Relaxed structures from a DFT study of the etch step (*O)3Si(SH) + HF(g) + H2O(g) → (*O)2SiF(SH) + *OH + H2O(g) (HF breaking the Si-O back bond, with H2O as the proton's relay) on α-cristobalite SiO2(101) with 4.9 single silanols per nm²

They can include metastable forms, forms that only their symmetry keeps from distorting, and reference structures, such as a clean host or a free molecule. Many lattices were held, and may come from another functional. Learned potentials proposed many of the starting structures, and made any amorphous part.

A slab (1 F, 19 H, 64 O, 1 S and 32 Si atoms), relaxed in r2SCAN+rVV10 with the first 40 atoms held:
117
Lattice="12.8567 0 0 -2.0524 12.6918 0 0 0 25" pbc="T T F"
H 7.08 2.814 6
H 3.353 5.987 6
H -0.375 9.16 6
H 8.755 12.333 6
H 1.73 0.184 6.474
H 10.859 3.357 6.474
H 7.132 6.53 6.474
H 3.405 9.703 6.474
O 5.86 1.102 7.332
O 2.133 4.275 7.332
O 11.262 7.448 7.332
O 7.535 10.621 7.332
Si 6.589 2.542 7.355
Si 2.862 5.715 7.355
Si -0.866 8.888 7.355
Si 8.264 12.061 7.355
Si 2.254 0.295 7.843
O 9.267 0.518 7.774
Si 11.383 3.467 7.843
O 5.539 3.691 7.774
Si 7.656 6.64 7.843
O 1.812 6.864 7.774
Si 3.929 9.813 7.843
O 10.941 10.037 7.774
O 0 2.816 7.898
O 9.129 5.989 7.898
O 5.402 9.162 7.898
O 1.675 12.335 7.898
Si 5.232 0.017 8.345
O 2.383 1.84 8.29
Si 1.505 3.19 8.345
O 11.512 5.013 8.29
Si 10.634 6.363 8.345
O 7.785 8.186 8.29
Si 6.907 9.536 8.345
O 4.058 11.358 8.29
O 7.806 2.577 8.414
O 4.078 5.75 8.414
O 0.351 8.923 8.414
O 9.481 12.096 8.414
Si 9.107 1.718 8.847
Si 5.379 4.892 8.847
Si 10.779 11.238 8.849
O 10.405 2.679 8.867
O 6.681 5.849 8.865
Si 1.652 8.064 8.855
O 2.953 9.022 8.864
O -0.773 12.192 8.866
O 5.225 0.66 9.826
O 1.531 3.843 9.818
O 10.652 7.003 9.827
O 6.923 10.191 9.821
O 8.932 1.111 10.339
O 5.2 4.295 10.335
O 10.565 10.654 10.338
O 1.478 7.48 10.352
O 0.08 2.194 11.242
Si 4.608 0.468 11.306
Si 0.871 3.608 11.268
O 9.207 5.404 11.321
Si 10.011 6.81 11.29
O 5.47 8.571 11.274
Si 6.279 9.971 11.279
O 1.808 11.728 11.367
O -0.149 4.82 11.596
O 9.01 8.03 11.622
O 5.291 11.202 11.637
O 3.601 1.68 11.651
Si 9.455 1.356 11.848
Si -1.745 10.876 11.847
Si 5.697 4.539 11.856
Si 1.976 7.699 11.882
O -0.286 10.222 12.014
O 10.913 0.73 12.111
O 7.16 3.891 12.104
O 3.448 7.076 12.12
O 9.574 2.934 12.167
O 5.86 6.115 12.168
O 2.1 9.265 12.242
O -1.597 12.445 12.192
O 5.834 0.546 12.365
Si 12.464 1.114 12.361
O 2.025 3.632 12.395
Si 8.7 4.277 12.359
O 11.183 6.825 12.403
Si 4.992 7.464 12.364
O 7.452 9.992 12.39
Si 1.23 10.621 12.409
Si -0.359 5.942 12.748
Si 3.368 2.817 12.796
O 4.64 3.824 12.838
O 0.928 6.916 12.84
Si 8.785 9.163 12.762
O 10.069 10.139 12.845
Si 5.056 12.334 12.772
O 8.397 0.647 12.864
O -0.176 1.751 13.841
O 8.868 4.776 13.91
O 5.227 8.061 13.861
O 1.259 11.173 13.925
H 0.708 1.66 14.225
O 3.063 2.19 14.248
H 9.783 4.889 14.21
O -0.74 5.233 14.165
H 6.13 8.01 14.205
O 8.429 8.492 14.201
H 5.05 10.238 14.29
H 2.125 11.311 14.336
H -0.251 4.443 14.419
H 8.106 1.818 14.527
H 9.114 8.014 14.675
S 4.645 11.47 14.663
H 3.839 1.931 14.782
H 7.921 3.303 14.917
O 7.682 2.398 15.178
H 6.261 1.987 15.348
F 5.372 1.582 15.464

A slab (1 F, 19 H, 64 O, 1 S and 32 Si atoms), relaxed in r2SCAN+rVV10 with the first 40 atoms held:
117
Lattice="12.8567 0 0 -2.0524 12.6918 0 0 0 25" pbc="T T F"
H 7.08 2.814 6
H 3.353 5.987 6
H -0.375 9.16 6
H 8.755 12.333 6
H 1.73 0.184 6.474
H 10.859 3.357 6.474
H 7.132 6.53 6.474
H 3.405 9.703 6.474
O 5.86 1.102 7.332
O 2.133 4.275 7.332
O 11.262 7.448 7.332
O 7.535 10.621 7.332
Si 6.589 2.542 7.355
Si 2.862 5.715 7.355
Si -0.866 8.888 7.355
Si 8.264 12.061 7.355
Si 2.254 0.295 7.843
O 9.267 0.518 7.774
Si 11.383 3.467 7.843
O 5.539 3.691 7.774
Si 7.656 6.64 7.843
O 1.812 6.864 7.774
Si 3.929 9.813 7.843
O 10.941 10.037 7.774
O 0 2.816 7.898
O 9.129 5.989 7.898
O 5.402 9.162 7.898
O 1.675 12.335 7.898
Si 5.232 0.017 8.345
O 2.383 1.84 8.29
Si 1.505 3.19 8.345
O 11.512 5.013 8.29
Si 10.634 6.363 8.345
O 7.785 8.186 8.29
Si 6.907 9.536 8.345
O 4.058 11.358 8.29
O 7.806 2.577 8.414
O 4.078 5.75 8.414
O 0.351 8.923 8.414
O 9.481 12.096 8.414
Si 9.104 1.719 8.838
Si 5.379 4.889 8.846
Si 10.781 11.236 8.85
O 10.409 2.673 8.872
O 6.679 5.85 8.864
Si 1.652 8.065 8.852
O 2.954 9.021 8.866
O -0.776 12.195 8.867
O 5.252 0.67 9.813
O 1.559 3.865 9.81
O 10.682 7.018 9.816
O 6.846 10.19 9.834
O 8.931 1.111 10.338
O 5.221 4.247 10.318
O 1.47 7.474 10.345
O 10.576 10.648 10.339
O 0.254 2.139 11.238
O 9.277 5.336 11.231
Si 4.645 0.414 11.283
Si 0.956 3.598 11.275
Si 10.041 6.764 11.268
O 1.824 11.679 11.284
Si 6.285 10.077 11.357
O 5.481 8.662 11.459
O 3.622 1.626 11.63
O -0.113 4.753 11.64
O 9.02 7.958 11.623
Si 9.574 1.356 11.783
Si 5.756 4.51 11.824
Si -1.7 10.811 11.843
O 5.381 11.331 11.804
Si 2.008 7.665 11.863
O 11.034 0.739 12.003
O -0.235 10.162 11.975
O 7.225 3.884 12.079
O 5.902 6.1 12.06
O 3.476 7.022 12.052
O 9.627 2.906 12.193
O 2.152 9.226 12.247
O -1.527 12.374 12.224
Si 12.581 1.072 12.334
Si 8.764 4.273 12.344
O 5.824 0.487 12.364
O 2.125 3.656 12.388
O 11.217 6.779 12.38
Si 5.01 7.412 12.374
O 7.567 10.046 12.353
Si 1.279 10.585 12.356
Si 8.816 9.115 12.743
Si 3.441 2.782 12.751
O 4.721 3.771 12.823
Si -0.325 5.915 12.754
O 0.966 6.882 12.831
O 10.14 10.047 12.844
O 8.644 0.527 12.9
Si 4.993 12.382 13.092
O -0.123 1.697 13.83
O 8.981 4.896 13.83
H 9.007 0.756 13.864
H 4.655 9.762 13.926
O 1.35 11.198 13.856
O 5.157 7.767 13.954
H 0.776 1.681 14.189
O 3.082 2.127 14.2
H 9.892 4.884 14.16
O -0.706 5.243 14.191
O 8.427 8.432 14.172
H 6.056 7.922 14.275
H 2.219 11.107 14.287
F 6.926 0.756 14.441
H 8.875 7.612 14.405
H 3.658 1.425 14.521
H -0.202 4.472 14.471
S 4.589 10.912 14.613
O 9.38 1.094 15.222
H 8.465 1.024 15.549
H 9.894 0.41 15.666

A slab (1 F, 19 H, 64 O, 1 S and 32 Si atoms), relaxed in r2SCAN+rVV10 with the first 40 atoms held:
117
Lattice="12.8567 0 0 -2.0524 12.6918 0 0 0 25" pbc="T T F"
H 7.08 2.814 6
H 3.353 5.987 6
H -0.375 9.16 6
H 8.755 12.333 6
H 1.73 0.184 6.474
H 10.859 3.357 6.474
H 7.132 6.53 6.474
H 3.405 9.703 6.474
O 5.86 1.102 7.332
O 2.133 4.275 7.332
O 11.262 7.448 7.332
O 7.535 10.621 7.332
Si 6.589 2.542 7.355
Si 2.862 5.715 7.355
Si -0.866 8.888 7.355
Si 8.264 12.061 7.355
Si 2.254 0.295 7.843
O 9.267 0.518 7.774
Si 11.383 3.467 7.843
O 5.539 3.691 7.774
Si 7.656 6.64 7.843
O 1.812 6.864 7.774
Si 3.929 9.813 7.843
O 10.941 10.037 7.774
O 0 2.816 7.898
O 9.129 5.989 7.898
O 5.402 9.162 7.898
O 1.675 12.335 7.898
Si 5.232 0.017 8.345
O 2.383 1.84 8.29
Si 1.505 3.19 8.345
O 11.512 5.013 8.29
Si 10.634 6.363 8.345
O 7.785 8.186 8.29
Si 6.907 9.536 8.345
O 4.058 11.358 8.29
O 7.806 2.577 8.414
O 4.078 5.75 8.414
O 0.351 8.923 8.414
O 9.481 12.096 8.414
Si 9.099 1.722 8.828
Si 5.379 4.887 8.849
Si 10.782 11.239 8.849
O 10.41 2.667 8.873
O 6.679 5.85 8.865
Si 1.652 8.064 8.853
O 2.955 9.019 8.867
O -0.775 12.197 8.869
O 5.276 0.668 9.815
O 1.571 3.836 9.823
O 10.665 7.005 9.828
O 6.868 10.187 9.832
O 8.864 1.109 10.308
O 5.229 4.246 10.322
O 1.466 7.481 10.349
O 10.595 10.658 10.345
Si 4.741 0.375 11.305
Si 1.073 3.563 11.329
O 9.437 5.2 11.254
Si 10.106 6.672 11.301
Si 6.319 9.98 11.346
O 1.951 11.623 11.296
O 0.404 2.092 11.352
O 5.6 8.526 11.395
O 11.115 0.646 11.671
Si 9.629 1.241 11.703
O 3.689 1.539 11.709
O -0.021 4.686 11.72
O 9.029 7.797 11.74
Si 5.829 4.445 11.816
Si -1.652 10.773 11.84
O 5.33 11.14 11.843
Si 2.057 7.634 11.852
O -0.17 10.156 11.923
O 7.309 3.819 11.976
O 3.527 6.977 11.96
O 5.967 6.023 12.119
O 9.663 2.749 12.247
O 5.963 0.459 12.346
Si 12.564 1.007 12.305
Si 8.84 4.148 12.34
Si 5.054 7.334 12.342
O 2.202 9.185 12.283
O 7.623 9.98 12.328
O -1.53 12.31 12.337
O 2.285 3.653 12.385
O 11.313 6.739 12.375
Si 1.34 10.554 12.352
O 8.84 0.21 12.741
Si 3.549 2.722 12.812
O 4.847 3.687 12.842
Si -0.241 5.879 12.794
O 1.052 6.844 12.848
Si 8.864 9.048 12.752
O 10.211 9.943 12.815
Si 5.072 12.279 13.084
H 7.338 12.623 13.567
O 12.444 1.662 13.788
O 8.998 4.768 13.832
O 1.351 11.19 13.846
O 5.11 7.752 13.912
H 4.488 9.71 13.972
H 9.898 4.795 14.184
O 3.272 2.112 14.283
O -0.626 5.261 14.253
H 5.986 7.873 14.299
O 8.458 8.56 14.259
H 2.209 11.118 14.306
F 7.266 0.651 14.369
H 3.373 1.161 14.391
H 12.248 1.073 14.522
H -0.088 4.531 14.575
S 4.535 10.871 14.644
H 9.002 7.883 14.673
H 7.989 11.121 14.792
O 7.918 12.085 14.86
H 7.168 12.235 15.455

A slab (1 F, 19 H, 64 O, 1 S and 32 Si atoms), relaxed in r2SCAN+rVV10 with the first 40 atoms held:
117
Lattice="12.8567 0 0 -2.0524 12.6918 0 0 0 25" pbc="T T F"
H 7.08 2.814 6
H 3.353 5.987 6
H -0.375 9.16 6
H 8.755 12.333 6
H 1.73 0.184 6.474
H 10.859 3.357 6.474
H 7.132 6.53 6.474
H 3.405 9.703 6.474
O 5.86 1.102 7.332
O 2.133 4.275 7.332
O 11.262 7.448 7.332
O 7.535 10.621 7.332
Si 6.589 2.542 7.355
Si 2.862 5.715 7.355
Si -0.866 8.888 7.355
Si 8.264 12.061 7.355
Si 2.254 0.295 7.843
O 9.267 0.518 7.774
Si 11.383 3.467 7.843
O 5.539 3.691 7.774
Si 7.656 6.64 7.843
O 1.812 6.864 7.774
Si 3.929 9.813 7.843
O 10.941 10.037 7.774
O 0 2.816 7.898
O 9.129 5.989 7.898
O 5.402 9.162 7.898
O 1.675 12.335 7.898
Si 5.232 0.017 8.345
O 2.383 1.84 8.29
Si 1.505 3.19 8.345
O 11.512 5.013 8.29
Si 10.634 6.363 8.345
O 7.785 8.186 8.29
Si 6.907 9.536 8.345
O 4.058 11.358 8.29
O 7.806 2.577 8.414
O 4.078 5.75 8.414
O 0.351 8.923 8.414
O 9.481 12.096 8.414
Si 9.105 1.723 8.836
O 10.389 2.695 8.846
Si 10.77 11.235 8.845
Si 5.38 4.889 8.851
O 6.68 5.852 8.865
Si 1.649 8.063 8.854
O 2.952 9.02 8.867
O -0.778 12.188 8.873
O 1.561 3.847 9.816
O 10.719 6.996 9.824
O 6.903 10.202 9.837
O 5.274 0.602 9.851
O 8.958 1.135 10.33
O 5.233 4.282 10.342
O 10.489 10.617 10.313
O 1.459 7.477 10.353
O 11.5 1.335 11.155
O 9.688 5.035 11.217
O 5.503 8.511 11.206
O 1.642 11.696 11.218
Si 4.598 0.349 11.294
Si 10.216 6.56 11.287
Si 6.352 9.886 11.323
Si 1.312 3.628 11.388
Si 9.943 1.258 11.608
O 3.759 1.662 11.686
O 1.009 2.071 11.678
O 9.069 7.614 11.724
O 7.422 3.943 11.837
Si 5.92 4.497 11.798
Si 11.044 10.731 11.82
O 0.117 4.615 11.853
Si 2.024 7.688 11.859
O -0.338 10.095 11.899
O 5.414 11.057 11.932
O 3.497 7.055 12.01
O 5.953 6.076 12.139
Si -0.16 1.123 12.227
O 2.107 9.267 12.222
O 2.627 3.963 12.261
Si 8.943 4.09 12.319
Si 5.04 7.392 12.282
Si 1.149 10.578 12.295
O -1.742 12.266 12.307
O 9.6 2.624 12.415
O 11.401 6.694 12.371
O 7.543 9.663 12.382
O 7.754 12.571 12.423
O 5.698 0.171 12.461
Si 3.697 2.853 12.788
Si 8.845 8.817 12.775
O 10.083 9.878 12.824
O 5.093 3.655 12.898
Si -0.167 5.855 12.86
O 1.073 6.887 12.894
Si 4.8 11.962 13.114
H 8.022 12.465 13.35
O 12.31 1.607 13.729
F 7.774 0.345 13.825
O 9.042 4.845 13.768
O 5.194 7.963 13.805
O 1.124 11.22 13.784
O 3.306 2.272 14.247
H 9.896 4.759 14.213
H 6.089 8.023 14.163
H 4.315 9.619 14.239
H 11.986 0.913 14.325
H 3.004 1.36 14.288
O -0.567 5.28 14.33
O 8.562 8.212 14.261
H 1.951 11.119 14.291
H 8.813 7.289 14.391
H 9.548 11.171 14.359
H -0.101 4.494 14.633
S 4.157 10.842 14.798
O 9.079 11.919 14.764
H 8.665 11.574 15.562

A slab (1 F, 19 H, 64 O, 1 S and 32 Si atoms), relaxed in r2SCAN+rVV10 with the first 40 atoms held:
117
Lattice="12.8567 0 0 -2.0524 12.6918 0 0 0 25" pbc="T T F"
H 7.08 2.814 6
H 3.353 5.987 6
H -0.375 9.16 6
H 8.755 12.333 6
H 1.73 0.184 6.474
H 10.859 3.357 6.474
H 7.132 6.53 6.474
H 3.405 9.703 6.474
O 5.86 1.102 7.332
O 2.133 4.275 7.332
O 11.262 7.448 7.332
O 7.535 10.621 7.332
Si 6.589 2.542 7.355
Si 2.862 5.715 7.355
Si -0.866 8.888 7.355
Si 8.264 12.061 7.355
Si 2.254 0.295 7.843
O 9.267 0.518 7.774
Si 11.383 3.467 7.843
O 5.539 3.691 7.774
Si 7.656 6.64 7.843
O 1.812 6.864 7.774
Si 3.929 9.813 7.843
O 10.941 10.037 7.774
O 0 2.816 7.898
O 9.129 5.989 7.898
O 5.402 9.162 7.898
O 1.675 12.335 7.898
Si 5.232 0.017 8.345
O 2.383 1.84 8.29
Si 1.505 3.19 8.345
O 11.512 5.013 8.29
Si 10.634 6.363 8.345
O 7.785 8.186 8.29
Si 6.907 9.536 8.345
O 4.058 11.358 8.29
O 7.806 2.577 8.414
O 4.078 5.75 8.414
O 0.351 8.923 8.414
O 9.481 12.096 8.414
Si 9.106 1.723 8.851
O 10.412 2.672 8.869
Si 5.372 4.89 8.85
O 6.68 5.841 8.867
Si 1.653 8.067 8.853
O 2.954 9.025 8.863
Si 10.779 11.234 8.851
O -0.776 12.193 8.868
O 5.279 0.663 9.82
O 1.505 3.824 9.83
O 10.696 6.987 9.83
O 6.922 10.177 9.828
O 5.119 4.303 10.332
O 10.566 10.633 10.335
O 8.915 1.173 10.364
O 1.486 7.505 10.355
O 9.219 5.31 11.193
O 1.805 11.66 11.221
Si 4.623 0.393 11.263
O 0.127 2.163 11.319
Si 0.89 3.599 11.303
Si 10.03 6.713 11.271
O 5.535 8.481 11.267
Si 6.311 9.901 11.293
O 3.588 1.578 11.61
O 9.006 7.923 11.587
O -0.13 4.786 11.674
O 5.294 11.103 11.682
Si 5.665 4.468 11.847
Si 9.41 1.385 11.888
O 7.142 3.829 11.947
Si 1.975 7.707 11.889
Si 11.087 10.814 11.857
O -0.282 10.223 12.034
O 10.874 0.747 12.127
O 3.445 7.081 12.12
O 5.811 6.028 12.244
O -1.662 12.384 12.224
O 9.517 2.934 12.337
Si 8.639 4.302 12.324
O 2.112 9.271 12.285
Si 1.245 10.63 12.349
O 5.802 0.423 12.379
Si 12.435 1.071 12.371
O 2.09 3.612 12.383
O 11.156 6.707 12.428
Si 4.998 7.417 12.377
O 7.496 9.928 12.389
Si 3.372 2.706 12.758
O 4.669 3.67 12.844
Si -0.333 5.921 12.83
O 0.913 6.951 12.828
Si 8.794 9.029 12.751
O 10.074 10.02 12.838
Si 5.063 12.261 12.787
O 8.382 0.591 12.871
O 8.705 5.082 13.742
O 1.37 11.357 13.804
O 12.579 1.624 13.905
O 5.232 8.062 13.856
H 0.608 1.833 14.236
O 3.003 1.971 14.163
H 8.737 7.367 14.239
H 6.142 8.032 14.189
O 8.44 8.284 14.152
H 3.269 1.047 14.256
O -0.401 5.305 14.309
H 4.935 10.151 14.314
H 2.226 11.252 14.252
H 9.203 4.656 14.471
H 11.698 4.804 14.646
S 4.703 11.424 14.708
H 9.601 1.106 14.863
H 11.145 1.388 14.894
O 10.3 1.538 15.374
H 10.243 2.91 15.436
F 10.297 3.933 15.468

A slab (1 F, 19 H, 64 O, 1 S and 32 Si atoms), relaxed in r2SCAN+rVV10 with the first 40 atoms held:
117
Lattice="12.8567 0 0 -2.0524 12.6918 0 0 0 25" pbc="T T F"
H 7.08 2.814 6
H 3.353 5.987 6
H -0.375 9.16 6
H 8.755 12.333 6
H 1.73 0.184 6.474
H 10.859 3.357 6.474
H 7.132 6.53 6.474
H 3.405 9.703 6.474
O 5.86 1.102 7.332
O 2.133 4.275 7.332
O 11.262 7.448 7.332
O 7.535 10.621 7.332
Si 6.589 2.542 7.355
Si 2.862 5.715 7.355
Si -0.866 8.888 7.355
Si 8.264 12.061 7.355
Si 2.254 0.295 7.843
O 9.267 0.518 7.774
Si 11.383 3.467 7.843
O 5.539 3.691 7.774
Si 7.656 6.64 7.843
O 1.812 6.864 7.774
Si 3.929 9.813 7.843
O 10.941 10.037 7.774
O 0 2.816 7.898
O 9.129 5.989 7.898
O 5.402 9.162 7.898
O 1.675 12.335 7.898
Si 5.232 0.017 8.345
O 2.383 1.84 8.29
Si 1.505 3.19 8.345
O 11.512 5.013 8.29
Si 10.634 6.363 8.345
O 7.785 8.186 8.29
Si 6.907 9.536 8.345
O 4.058 11.358 8.29
O 7.806 2.577 8.414
O 4.078 5.75 8.414
O 0.351 8.923 8.414
O 9.481 12.096 8.414
Si 5.381 4.894 8.841
Si 9.104 1.721 8.851
O 10.409 2.673 8.867
O 6.681 5.85 8.866
Si 1.651 8.065 8.857
O 2.954 9.021 8.865
Si 10.778 11.237 8.856
O -0.773 12.191 8.867
O 5.239 0.656 9.827
O 1.546 3.801 9.838
O 10.669 6.992 9.827
O 6.918 10.189 9.823
O 5.199 4.292 10.327
O 8.881 1.166 10.351
O 1.472 7.492 10.358
O 10.563 10.672 10.354
O 5.495 8.513 11.242
Si 4.599 0.399 11.282
O 0.061 2.161 11.271
Si 0.877 3.559 11.284
O 9.235 5.321 11.263
Si 10.016 6.742 11.276
Si 6.281 9.928 11.278
O 1.799 11.66 11.283
O 3.568 1.593 11.642
O -0.117 4.789 11.6
O 8.989 7.943 11.599
O 5.258 11.124 11.658
Si 5.703 4.517 11.845
Si 9.4 1.353 11.874
Si 1.964 7.684 11.893
Si 11.064 10.856 11.886
O 10.856 0.692 12.041
O 7.155 3.848 12.103
O 3.444 7.07 12.11
O -0.313 10.239 12.056
O 5.847 6.081 12.199
O 9.539 2.909 12.298
O 2.067 9.244 12.294
O -1.684 12.414 12.301
O 5.797 0.465 12.377
Si 12.385 1.097 12.383
O 2.025 3.542 12.43
Si 8.695 4.287 12.386
O 11.182 6.76 12.397
Si 4.99 7.443 12.356
O 7.454 9.939 12.386
Si 1.216 10.617 12.393
O 8.347 0.601 12.849
Si 3.388 2.748 12.767
O 4.645 3.763 12.804
Si -0.348 5.9 12.76
O 0.932 6.881 12.845
Si 8.762 9.061 12.753
O 10.04 10.046 12.843
Si 5.043 12.266 12.787
O 8.903 5.026 13.817
O 5.212 8.071 13.84
O -0.249 1.694 13.872
H 6.364 2.141 13.885
O 1.318 11.286 13.865
H -0.405 2.63 14.048
O -0.59 5.13 14.172
H 6.122 8.077 14.174
O 8.399 8.322 14.157
O 3.389 2.113 14.268
H 8.768 7.441 14.296
H 4.834 10.139 14.26
H 2.201 11.309 14.27
H 2.785 1.385 14.453
H 11.362 5.175 14.505
H 8.392 4.66 14.58
S 4.657 11.41 14.687
O 6.207 2.12 14.839
H 5.233 2.14 14.908
H 6.906 3.257 15.415
F 7.445 4.031 15.73

A slab (1 F, 19 H, 64 O, 1 S and 32 Si atoms), relaxed in r2SCAN+rVV10 with the first 40 atoms held:
117
Lattice="12.8567 0 0 -2.0524 12.6918 0 0 0 25" pbc="T T F"
H 7.08 2.814 6
H 3.353 5.987 6
H -0.375 9.16 6
H 8.755 12.333 6
H 1.73 0.184 6.474
H 10.859 3.357 6.474
H 7.132 6.53 6.474
H 3.405 9.703 6.474
O 5.86 1.102 7.332
O 2.133 4.275 7.332
O 11.262 7.448 7.332
O 7.535 10.621 7.332
Si 6.589 2.542 7.355
Si 2.862 5.715 7.355
Si -0.866 8.888 7.355
Si 8.264 12.061 7.355
Si 2.254 0.295 7.843
O 9.267 0.518 7.774
Si 11.383 3.467 7.843
O 5.539 3.691 7.774
Si 7.656 6.64 7.843
O 1.812 6.864 7.774
Si 3.929 9.813 7.843
O 10.941 10.037 7.774
O 0 2.816 7.898
O 9.129 5.989 7.898
O 5.402 9.162 7.898
O 1.675 12.335 7.898
Si 5.232 0.017 8.345
O 2.383 1.84 8.29
Si 1.505 3.19 8.345
O 11.512 5.013 8.29
Si 10.634 6.363 8.345
O 7.785 8.186 8.29
Si 6.907 9.536 8.345
O 4.058 11.358 8.29
O 7.806 2.577 8.414
O 4.078 5.75 8.414
O 0.351 8.923 8.414
O 9.481 12.096 8.414
Si 9.104 1.721 8.849
Si 5.381 4.894 8.842
O 10.41 2.673 8.867
O 6.682 5.85 8.866
Si 1.65 8.064 8.856
O 2.953 9.02 8.865
Si 10.779 11.238 8.856
O -0.773 12.192 8.867
O 5.242 0.653 9.829
O 1.55 3.802 9.837
O 10.671 6.992 9.827
O 6.915 10.181 9.827
O 5.202 4.29 10.328
O 8.883 1.168 10.35
O 1.458 7.483 10.351
O 10.568 10.675 10.355
Si 4.604 0.39 11.285
O 0.069 2.156 11.264
Si 0.88 3.556 11.281
O 9.233 5.325 11.263
Si 10.02 6.744 11.276
O 5.508 8.503 11.262
Si 6.289 9.917 11.288
O 1.808 11.649 11.28
O 3.569 1.579 11.648
O -0.118 4.781 11.6
O 8.998 7.946 11.604
O 5.266 11.116 11.668
Si 5.706 4.515 11.845
Si 9.409 1.361 11.869
Si 1.968 7.666 11.881
Si 11.073 10.857 11.886
O 10.862 0.694 12.039
O 7.158 3.844 12.105
O 3.443 7.04 12.069
O -0.305 10.238 12.054
O 5.849 6.075 12.207
O 9.549 2.916 12.295
O 2.074 9.226 12.279
O -1.676 12.415 12.303
O 5.8 0.454 12.383
Si 12.392 1.097 12.379
O 2.029 3.537 12.426
Si 8.697 4.289 12.384
O 11.186 6.753 12.397
Si 4.979 7.433 12.367
O 7.468 9.94 12.391
Si 1.229 10.599 12.386
O 8.352 0.615 12.846
Si 3.391 2.743 12.764
O 4.65 3.752 12.801
Si -0.346 5.893 12.759
O 0.937 6.87 12.842
Si 8.775 9.062 12.761
O 10.051 10.051 12.845
Si 5.059 12.268 12.782
O 8.903 5.029 13.816
O -0.246 1.701 13.867
H 6.356 2.139 13.928
O 5.122 8.043 13.857
O 1.349 11.26 13.862
H -0.401 2.639 14.037
O -0.588 5.122 14.172
H 6.01 8.176 14.214
O 8.435 8.328 14.17
O 3.389 2.116 14.271
H 8.754 7.424 14.281
H 2.228 11.222 14.274
H 2.793 1.38 14.454
H 11.365 5.175 14.506
H 8.388 4.674 14.579
S 4.742 11.347 14.66
O 6.162 2.146 14.877
H 5.185 2.183 14.905
H 4.638 12.553 15.256
H 6.88 3.3 15.448
F 7.434 4.058 15.754

A slab (1 F, 19 H, 64 O, 1 S and 32 Si atoms), relaxed in r2SCAN+rVV10 with the first 40 atoms held:
117
Lattice="12.8567 0 0 -2.0524 12.6918 0 0 0 25" pbc="T T F"
H 7.08 2.814 6
H 3.353 5.987 6
H -0.375 9.16 6
H 8.755 12.333 6
H 1.73 0.184 6.474
H 10.859 3.357 6.474
H 7.132 6.53 6.474
H 3.405 9.703 6.474
O 5.86 1.102 7.332
O 2.133 4.275 7.332
O 11.262 7.448 7.332
O 7.535 10.621 7.332
Si 6.589 2.542 7.355
Si 2.862 5.715 7.355
Si -0.866 8.888 7.355
Si 8.264 12.061 7.355
Si 2.254 0.295 7.843
O 9.267 0.518 7.774
Si 11.383 3.467 7.843
O 5.539 3.691 7.774
Si 7.656 6.64 7.843
O 1.812 6.864 7.774
Si 3.929 9.813 7.843
O 10.941 10.037 7.774
O 0 2.816 7.898
O 9.129 5.989 7.898
O 5.402 9.162 7.898
O 1.675 12.335 7.898
Si 5.232 0.017 8.345
O 2.383 1.84 8.29
Si 1.505 3.19 8.345
O 11.512 5.013 8.29
Si 10.634 6.363 8.345
O 7.785 8.186 8.29
Si 6.907 9.536 8.345
O 4.058 11.358 8.29
O 7.806 2.577 8.414
O 4.078 5.75 8.414
O 0.351 8.923 8.414
O 9.481 12.096 8.414
Si 9.107 1.717 8.847
Si 5.379 4.892 8.847
Si 10.78 11.238 8.849
O 10.405 2.679 8.867
O 6.681 5.849 8.865
Si 1.652 8.064 8.855
O 2.953 9.022 8.864
O -0.773 12.192 8.866
O 5.223 0.66 9.826
O 1.531 3.843 9.818
O 10.651 7.004 9.827
O 6.922 10.19 9.822
O 8.932 1.109 10.338
O 5.201 4.295 10.335
O 10.567 10.655 10.338
O 1.477 7.481 10.352
O 0.077 2.197 11.242
Si 4.606 0.469 11.306
Si 0.869 3.61 11.267
O 9.205 5.407 11.32
Si 10.01 6.813 11.29
O 5.468 8.572 11.274
Si 6.278 9.971 11.28
O 1.806 11.729 11.367
O -0.149 4.824 11.593
O 9.011 8.033 11.622
O 5.291 11.203 11.638
O 3.601 1.682 11.651
Si 9.455 1.357 11.847
Si -1.744 10.878 11.847
Si 5.696 4.54 11.856
Si 1.975 7.7 11.882
O -0.286 10.224 12.019
O 10.912 0.731 12.113
O 7.159 3.893 12.106
O 3.446 7.075 12.119
O 9.573 2.935 12.162
O 5.859 6.116 12.167
O 2.101 9.266 12.242
O -1.597 12.448 12.191
O 5.834 0.547 12.364
Si 12.463 1.116 12.361
O 2.022 3.633 12.396
Si 8.7 4.278 12.357
O 11.182 6.826 12.403
Si 4.99 7.464 12.364
O 7.45 9.989 12.392
Si 1.232 10.622 12.411
Si -0.359 5.945 12.746
Si 3.366 2.819 12.796
O 4.638 3.826 12.838
O 0.927 6.919 12.84
Si 8.786 9.165 12.764
O 10.068 10.144 12.844
Si 5.056 12.335 12.771
O 8.397 0.648 12.863
O -0.178 1.752 13.842
O 8.871 4.774 13.909
O 5.223 8.06 13.861
O 1.265 11.174 13.927
H 0.707 1.662 14.224
O 3.061 2.192 14.248
H 9.788 4.883 14.208
O -0.74 5.234 14.163
H 6.124 8.007 14.209
O 8.436 8.494 14.204
H 5.052 10.241 14.291
H 2.133 11.31 14.335
H -0.248 4.446 14.419
H 8.124 1.808 14.531
H 9.124 8.017 14.675
S 4.647 11.473 14.663
H 3.841 1.93 14.776
H 7.94 3.298 14.902
O 7.702 2.397 15.176
H 6.28 1.993 15.328
F 5.389 1.587 15.433
